Relaxed crystal structures

Ca2Pd5Au2Bi (P4/mbm), relaxed in r2SCAN:
{"group": "P4/mbm", "cell": {"a": 9.776, "c": 4.059}, "sites": [["Ca", "4g", 0.1696, 0.6696, 0], ["Pd", "2c", 0, 0.5, 0.5], ["Pd", "8j", 0.0641, 0.2028, 0.5], ["Au", "4g", 0.3722, 0.8722, 0], ["Bi", "2a", 0, 0, 0]]}

TiPdAuIn (F-43m), relaxed in r2SCAN:
{"group": "F-43m", "cell": {"a": 6.501}, "sites": [["Ti", "4a", 0, 0, 0], ["In", "4b", 0.5, 0.5, 0.5], ["Pd", "4c", 0.25, 0.25, 0.25], ["Au", "4d", 0.75, 0.75, 0.75]]}

VPd2Au (I4/mmm), relaxed in r2SCAN:
{"group": "I4/mmm", "cell": {"a": 3.938, "c": 7.871}, "sites": [["V", "2a", 0, 0, 0], ["Au", "2b", 0, 0, 0.5], ["Pd", "4d", 0, 0.5, 0.25]]}

V2Pd3Au (Cm), relaxed in r2SCAN:
{"group": "Cm", "cell": {"a": 8.818, "b": 3.806, "c": 5.617, "beta": 108.49}, "sites": [["V", "2a", 0, 0, 0], ["V", "2a", 0.0028, 0, 0.5146], ["Au", "2a", 0.3358, 0, 0.175], ["Pd", "2a", 0.3375, 0, 0.6752], ["Pd", "2a", 0.6623, 0, 0.8354], ["Pd", "2a", 0.6617, 0, 0.3402]]}

VPd2Au (I4/mmm), relaxed in LDA:
{"group": "I4/mmm", "cell": {"a": 3.844, "c": 7.736}, "sites": [["V", "2a", 0, 0, 0], ["Au", "2b", 0, 0, 0.5], ["Pd", "4d", 0, 0.5, 0.25]]}

V2Pd4Au (C2/m), relaxed in r2SCAN:
{"group": "C2/m", "cell": {"a": 8.822, "b": 3.819, "c": 6.255, "beta": 97.8}, "sites": [["Au", "2a", 0, 0, 0], ["V", "4i", 0.4216, 0, 0.2918], ["Pd", "4i", 0.717, 0, 0.1479], ["Pd", "4i", 0.1378, 0, 0.4297]]}

VPdAu (C2/c), relaxed in r2SCAN:
{"group": "C2/c", "cell": {"a": 4.781, "b": 8.437, "c": 5.762, "beta": 127.18}, "sites": [["V", "4e", 0, 0.9972, 0.25], ["Au", "4e", 0, 0.3381, 0.25], ["Pd", "4e", 0, 0.6631, 0.25]]}

V5Pd4Au6 (C2/m), relaxed in r2SCAN:
{"group": "C2/m", "cell": {"a": 9.567, "b": 8.491, "c": 6.976, "beta": 123.93}, "sites": [["V", "2a", 0, 0, 0], ["V", "4i", 0.2005, 0, 0.8094], ["V", "4i", 0.4046, 0, 0.5947], ["Au", "4g", 0, 0.3368, 0], ["Pd", "8j", 0.1999, 0.3384, 0.8022], ["Au", "8j", 0.3992, 0.3364, 0.5982]]}

VPdAu (Imm2), relaxed in r2SCAN:
{"group": "Imm2", "cell": {"a": 2.942, "b": 3.734, "c": 8.453}, "sites": [["V", "2a", 0, 0, 0], ["Au", "2a", 0, 0, 0.3341], ["Pd", "2a", 0, 0, 0.6589]]}

VPdAu (Pmmn), relaxed in r2SCAN:
{"group": "Pmmn", "origin": 1, "cell": {"a": 2.914, "b": 3.757, "c": 8.49}, "sites": [["V", "2a", 0, 0, 0.736], ["Au", "2a", 0, 0, 0.0936], ["Pd", "2a", 0, 0, 0.4165]]}

VPdAu (C2/m), relaxed in r2SCAN:
{"group": "C2/m", "cell": {"a": 8.927, "b": 3.813, "c": 5.75, "beta": 108.94}, "sites": [["V", "4i", -0.0022, 0, 0.2366], ["Au", "4i", 0.3365, 0, 0.4145], ["Pd", "4i", 0.6621, 0, 0.0793]]}
